Relaxed structures: amorphous La48Si47Ti5 oxynitride with 10% N

A learned potential made each cell by melting and quenching, and set its density. DFT then relaxed only the atoms.

A cell of the glass (La15N5O45Si14Ti), relaxed in r2SCAN:
80
Lattice="10.5487 0 0 0 10.5487 0 0 0 10.5487" pbc="T T T"
Si 6.15 2.271 0.107
O 7.709 2.903 0.16
O 1.722 0.644 0.35
O 6.56 5.654 0.363
O 5.963 0.714 0.52
La 7.634 9.658 0.662
O 10.138 2.032 0.939
O 10.024 9.854 1.192
Si 0.389 0.64 1.32
O 5.158 2.963 1.251
O 4.222 9.13 1.412
O 9.931 5.112 1.502
O 0.986 7.406 1.468
La 3.927 0.888 1.941
Si 6.552 5.858 1.973
Si 0.44 6.064 2.215
O 8.062 1.099 2.357
O 4.96 5.596 2.377
O 7.064 7.344 2.431
O 1.902 5.231 2.484
O 0.956 0.638 2.833
O 7.278 4.615 2.772
La 9.185 3.331 2.928
La 3.499 7.358 2.895
O 3.158 2.919 3.318
O 5.634 0.805 3.542
La 10.426 9.086 3.452
Si 7.262 0.754 3.706
Si 2.253 4.2 3.74
O 10.425 6.591 3.674
La 5.4 3.567 3.953
O 2.012 8.538 4.327
O 7.942 9.922 4.273
O 0.848 3.757 4.413
O 7.563 2.1 4.633
O 3.15 5.111 4.766
O 4.764 7.769 4.8
La 6.953 7.869 4.852
O 6.241 5.418 5.297
O 8.807 4.184 5.385
La 0.182 5.786 5.935
Si 1.789 8.915 5.926
O 0.138 9.124 5.912
Si 7.594 5.039 6.12
La 1.712 2.001 6.32
O 2.65 10.229 6.3
Ti 8.264 2.37 6.422
O 8.412 6.429 6.402
O 9.92 1.586 6.499
O 4.825 2.493 6.487
La 4.186 6.395 6.602
O 2.047 7.558 6.853
O 6.698 9.025 7.124
O 7.349 1.093 7.18
N 7.144 3.907 7.332
O 1.212 4.094 7.304
La 9.132 10.044 7.603
Si 5.493 3.373 7.711
La 4.926 0.306 7.868
O 4.471 4.623 8.012
O 6.225 6.624 8.11
O 2.347 1.403 8.435
O 10.46 5.947 8.52
Si 6.708 8.109 8.5
Si 0.627 4.432 8.812
O 0.653 9.794 8.863
O 8.251 8.145 9.128
N 5.447 2.495 9.154
N 9.849 3.457 9.193
Si 1.959 0.113 9.317
La 8.159 5.377 9.291
N 3.234 9.58 9.391
O 8.767 0.773 9.628
La 1.373 7.559 9.603
N 5.8 8.901 9.667
O 1.849 4.863 9.803
Si 9.159 2.264 10.131
La 4.14 4.758 10.393
O 3.656 7.136 10.378
Si 4.284 8.683 10.353

A cell of the glass (La13N5O44Si14Ti2), relaxed in r2SCAN:
78
Lattice="10.3959 0 0 0 10.3959 0 0 0 10.3959" pbc="T T T"
O 3.211 0.069 0.034
O 9.323 7.392 0.549
La 0.153 9.486 0.55
O 1.975 7.967 0.913
O 6.14 9.91 0.997
La 6.481 1.797 1.146
O 1.244 5.036 1.376
O 9.104 3.873 1.484
Si 3.135 0.611 1.569
O 4.046 1.963 1.728
O 1.534 0.988 1.78
O 5.909 4.155 1.801
La 3.507 4.238 2.057
O 4.826 6.429 2.426
O 7.446 6.483 2.446
O 8.65 0.902 2.456
La 9.745 6.177 2.619
Si 6.173 5.505 2.667
La 6.244 8.696 2.82
O 3.603 9.988 2.754
La 0.028 2.45 2.901
O 0.224 8.492 2.977
La 2.746 7.826 3.29
O 6.312 0.593 3.593
Si 7.887 0.703 3.903
O 2.474 5.594 3.88
O 2.409 3.059 4.139
O 6.262 4.981 4.222
O 0.162 4.428 4.417
O 4.769 8.222 4.626
O 8.402 9.675 4.582
O 0.207 0.932 4.73
O 8.158 2.092 4.735
Ti 10.392 9.196 4.699
Si 1.78 4.452 4.793
La 3.308 0.939 5.058
O 2.027 9.396 5.11
O 7.957 6.654 5.598
Si 6.869 5.463 5.665
N 0.276 7.557 5.685
Si 4.851 7.744 6.159
Si 7.846 2.564 6.297
Si 0.167 1.066 6.384
O 1.918 4.716 6.386
O 5.474 6.168 6.366
N 7.648 4.204 6.471
O 1.626 1.687 6.74
O 3.328 7.565 6.739
O 6.534 1.701 6.775
Ti 1.438 8.501 6.786
N 0.044 9.826 6.787
La 9.874 5.21 6.918
O 5.821 8.715 6.984
La 8.213 8.637 7.109
N 9.251 1.949 7.155
O 4.152 0.684 7.319
O 4.423 3.215 7.591
Si 5.246 1.837 7.77
La 3.716 5.344 7.916
O 9.326 6.947 8.345
Si 9.058 1.336 8.809
O 1.6 8.671 8.808
O 8.197 10.376 8.908
La 2.375 1.762 8.953
O 5.554 1.531 9.323
O 1.723 6.167 9.316
La 5.362 9.351 9.316
N 0.071 4.077 9.379
O 7.111 7.704 9.362
O 0.13 1.03 9.473
O 3.953 7.388 9.521
O 8.305 2.523 9.743
Si 8.403 6.824 9.702
Si 2.388 7.626 9.783
O 8.051 5.225 9.903
O 2.776 3.953 9.99
Si 9.03 3.949 10.245
Si 1.346 4.789 10.161

A cell of the glass (La15N5O45Si14Ti), relaxed in r2SCAN:
80
Lattice="10.5487 0 0 0 10.5487 0 0 0 10.5487" pbc="T T T"
O 4.289 9.763 0.209
N 6.61 3.526 0.546
La 2.081 5.496 0.45
O 6.457 8.58 0.778
O 9.257 9.545 0.865
O 0.995 3.398 1.091
La 8.289 7.171 1.149
O 6.135 0.747 1.316
La 4.258 2.507 1.285
Si 5.506 9.772 1.336
O 3.791 7.009 1.443
La 2.198 9.302 1.585
O 0.609 7.006 1.799
O 8.722 4.775 1.91
Si 7.133 4.33 1.959
O 8.816 1.394 2.079
O 3.64 4.575 2.25
N 6.263 5.771 2.226
Si 9.33 10.394 2.246
O 2.88 0.857 2.32
Si 4.59 5.94 2.448
O 5.016 9.553 2.881
O 0.254 10.36 2.916
La 10.196 3.172 3.179
O 6.972 3.349 3.274
O 8.222 9.741 3.311
Si 0.685 7.01 3.454
La 6.699 1.099 3.931
Si 2.983 1.295 3.889
O 4.412 2.096 3.947
O 1.846 8.114 3.863
O 0.973 5.457 3.978
O 4.367 6.231 4.064
O 1.781 2.369 4.172
N 9.827 7.495 4.347
N 6.779 7.554 4.79
Ti 8.256 8.486 4.78
O 2.878 0.013 4.905
La 4.524 8.487 4.949
O 9.129 1.543 4.983
La 2.987 4.391 5.033
La 6.796 5.285 4.955
La 0.614 9.932 5.226
O 9.009 4.118 5.271
Si 8.689 2.696 6.025
O 6.422 10.066 6.014
O 7.05 2.558 6.23
O 5.068 4.205 6.31
La 10.441 5.928 6.283
O 1.089 3.79 6.485
O 2.411 6.36 6.48
O 8.833 9.236 6.541
O 8.234 6.086 7.113
Si 5.695 2.974 7.172
O 1.046 8.416 7.257
Si 7.374 9.633 7.261
O 1.125 1.168 7.457
O 4.703 1.774 7.507
O 9.461 2.643 7.459
Si 0.579 2.708 7.56
Si 2.39 7.517 7.616
O 3.726 8.494 7.556
O 6.85 8.21 8.012
O 7.73 0.098 8.477
La 3.182 0.281 8.496
Si 7.808 6.871 8.459
O 6.397 3.506 8.552
O 0.889 3.422 9.023
O 2.407 6.865 9.124
La 10.19 9.604 9.063
O 9.094 7.442 9.308
N 6.858 6.045 9.594
La 4.869 7.486 9.738
Si 6.074 4.544 9.816
O 1.656 9.62 9.92
O 4.479 4.872 10.02
O 10.336 1.392 10.204
O 2.569 1.857 10.213
La 7.914 1.618 10.319
Si 1.032 2.41 10.34

A cell of the glass (La15N5O47Si14Ti2), relaxed in r2SCAN:
83
Lattice="10.6447 0 0 0 10.6447 0 0 0 10.6447" pbc="T T T"
La 6.464 6.605 0.051
O 8.899 3.114 0.556
O 1.199 7.762 0.744
O 9.282 10.017 0.84
La 4.235 3.275 0.894
O 6.434 4.268 0.913
O 5.059 1.148 1.222
O 1.815 3.837 1.247
O 4.95 8.466 1.265
Si 7.769 3.614 1.628
La 9.741 7.879 1.836
O 7.274 7.724 2.012
La 9.899 1.059 2.111
O 3.313 5.615 2.347
Si 1.853 4.858 2.516
O 8.383 4.909 2.464
La 2.707 8.112 2.47
N 7.55 2.202 2.602
O 0.478 5.685 2.623
Si 5.993 8.513 2.561
Ti 6.014 1.21 2.757
O 6.339 10.005 3.111
O 0.806 9.55 3.221
O 4.78 2.863 3.285
O 1.414 1.441 3.576
O 10.239 3.252 3.716
O 5.231 7.759 3.803
O 2.109 3.989 3.935
N 3.387 10.018 3.894
Ti 9.408 5.213 3.952
Si 1.834 10.536 4.069
O 9.212 0.157 4.239
O 9.384 7.028 4.184
Si 1.029 2.837 4.355
La 4.379 5.736 4.562
O 2.306 6.83 4.589
O 5.987 1.326 4.836
Si 4.855 2.525 4.882
La 8.446 1.971 5.237
O 8.351 4.491 5.236
La 4.989 9.849 5.487
O 3.537 2.021 5.616
La 9.715 8.95 5.622
O 1.292 10.549 5.641
O 5.369 3.836 5.741
N 0.691 2.595 6.032
O 0.597 5.264 6.043
Si 1.749 6.515 6.095
O 7.448 9.062 6.59
Si 0.765 1.005 6.715
O 1.016 7.816 6.7
N 3.172 5.925 6.884
O 5.52 7.324 6.911
O 9.952 0.468 7.125
Si 0.299 4 7.065
O 7.439 1.856 7.367
La 7.224 4.447 7.403
La 3.492 3.215 7.628
O 5.009 0.549 7.732
Si 6.927 7.96 7.654
O 9.503 3.837 7.762
Si 4.288 6.693 7.912
O 1.785 1.015 7.972
N 7.954 6.648 8.008
Si 6.179 1.524 8.318
O 1.364 3.917 8.287
O 5.574 2.987 8.707
O 3.747 7.965 8.774
O 9.674 8.602 8.818
O 5.053 5.623 8.873
O 0.014 6.204 8.943
Si 9.259 7.02 9.022
O 6.493 8.566 9.117
La 1.443 8.178 9.165
La 8.922 0.146 9.327
O 6.731 0.771 9.65
Si 1.828 1.094 9.641
O 3.033 2.159 9.864
La 4.781 10.055 10.021
O 2.334 10.277 10.114
O 0.367 1.521 10.192
La 0.065 4.196 10.268
O 8.786 6.661 10.568

A cell of the glass (La15N5O47Si15Ti), relaxed in r2SCAN:
83
Lattice="10.6658 0 0 0 10.6658 0 0 0 10.6658" pbc="T T T"
La 5.766 7.17 0.034
O 5.864 4.616 0.418
O 3.134 2.013 0.549
N 0.246 4.039 0.468
O 4.222 9.188 0.721
O 9.182 0.077 0.843
La 10.562 6.528 0.761
O 6.801 1.723 0.97
O 7.066 9.133 0.985
Si 8.703 9.186 1.007
La 3.637 4.345 1.414
O 1.387 10.551 1.418
Si 2.356 1.184 1.708
O 1.95 6.399 2.045
La 5.743 0.126 2.243
Ti 0.186 3.503 2.289
La 7.145 3.636 2.303
O 8.626 5.969 2.354
O 5.331 6.4 2.376
N 9.514 8.555 2.406
N 1.449 2.262 2.693
O 3.457 0.539 2.793
La 2.588 8.857 2.778
O 4.996 3.066 2.862
O 9.378 2.729 3.013
La 10.023 0.349 3.247
Si 8.722 7.312 3.279
O 0.426 4.915 3.581
Si 1.842 5.782 3.566
Si 5.628 7.341 3.649
O 7.201 7.901 3.642
O 4.755 8.713 3.613
O 3.027 4.724 3.771
O 7.102 1.098 3.941
La 3.368 2.473 4.506
O 1.951 7.109 4.466
O 1.197 10.02 4.611
O 7.329 3.632 4.793
O 9.308 7.065 4.804
O 5.641 6.652 5.148
Si 6.871 2.086 5.184
La 9.712 3.8 5.535
O 8.686 9.946 5.704
N 10.434 1.339 5.841
O 5.389 2.273 5.798
Si 1.135 0.278 6.01
La 0.621 7.725 6.222
La 7.549 8.04 6.206
O 2.489 1.12 6.306
La 5.625 4.706 6.394
O 7.872 1.732 6.456
O 0.845 5.082 6.466
Si 9.09 0.584 6.6
O 3.33 4.011 6.733
O 8.158 4.935 7.073
O 0.902 9.841 7.195
Si 2.134 4.863 7.401
O 9.454 7.682 7.639
O 2.586 6.397 7.82
O 9.07 0.28 8.198
O 10.001 3.78 8.496
La 3.232 1.793 8.602
Si 8.629 4.626 8.575
O 5.831 5.407 8.618
O 7.119 7.937 8.68
O 1.848 4.081 8.836
O 5.284 2.821 9.044
Si 8.649 7.585 9.032
O 4.018 8.196 9.032
Si 2.84 7.056 9.327
O 5.182 10.624 9.296
O 0.835 1.825 9.432
O 7.637 3.63 9.418
O 8.787 5.963 9.508
O 2.648 10.384 9.46
La 7.229 1.022 9.6
Si 0.517 3.384 9.597
Si 6.042 4.124 9.559
La 0.329 10.164 9.627
O 1.443 7.661 9.846
Si 4.014 9.654 9.838
N 9.329 8.352 10.332
O 3.578 6.067 10.355

A cell of the glass (La13N5O44Si14Ti2), relaxed in r2SCAN:
78
Lattice="10.3959 0 0 0 10.3959 0 0 0 10.3959" pbc="T T T"
O 6.731 6.716 0.083
O 8.257 9.302 0.098
O 7.409 4.161 0.183
O 2.361 5.308 0.228
O 3.193 0.604 0.49
Si 1.158 4.185 0.528
O 10.145 4.97 0.494
La 9.494 7.214 0.673
La 4.121 3.083 0.875
Si 6.846 5.345 1.071
La 0.888 0.903 1.526
O 5.214 9.267 1.54
O 5.35 5.108 1.625
La 7.177 0.432 1.72
Si 4.078 0.008 1.75
N 1.626 3.281 1.869
O 0.021 8.899 1.97
La 4.112 7.144 2.099
O 9.183 1.482 2.289
O 7.841 5.931 2.253
O 4.836 1.304 2.43
O 2.932 9.727 2.663
N 2.009 5.789 3.102
Si 2.105 4.081 3.337
O 3.693 3.668 3.439
O 8.026 9.011 3.357
Ti 10.061 9.191 3.705
O 0.744 0.32 3.839
O 7.006 0.898 4.199
Ti 7.559 5.697 4.181
O 7.659 3.875 4.43
Si 1.982 6.759 4.428
O 3.375 7.696 4.442
La 9.545 2.316 4.467
La 5.455 2.811 4.525
O 0.795 7.946 4.547
O 1.305 3.435 4.635
O 5.873 6.138 4.571
Si 7.629 9.887 4.686
La 2.627 9.943 4.943
O 8.709 6.488 5.267
N 9.169 10.151 5.266
O 4.464 0.963 5.644
O 6.751 9.098 5.835
O 2.021 6.085 5.898
La 4.525 6.807 6.394
O 4.686 4.104 6.52
Si 9.902 0.05 6.754
O 10.064 1.657 6.905
La 10.282 6.904 6.926
O 0.919 9.626 6.918
O 3.942 9.2 7.054
Si 4.509 0.365 7.153
La 2.138 3.758 7.284
O 0.115 4.697 7.44
Si 7.069 9.359 7.426
N 8.734 9.616 7.82
N 6.09 0.297 7.886
O 3.373 1.155 7.979
Si 5.373 4.034 7.988
O 6.618 2.934 8.064
O 6.095 5.511 8.131
O 6.507 7.973 8.104
O 3.067 6.091 8.2
O 8.586 6.359 8.715
Si 7.018 6.632 8.879
Si 6.589 1.535 8.96
O 4.247 3.718 9.045
La 9.173 3.737 9
La 2.326 9.68 8.989
O 0.956 7.308 9.319
O 8.189 1.303 9.397
Si 8.992 10.218 9.409
O 1.095 3.158 9.639
Si 2.418 6.587 9.579
O 0.151 0.07 9.717
O 5.838 1.603 10.345
O 3.282 7.748 10.324
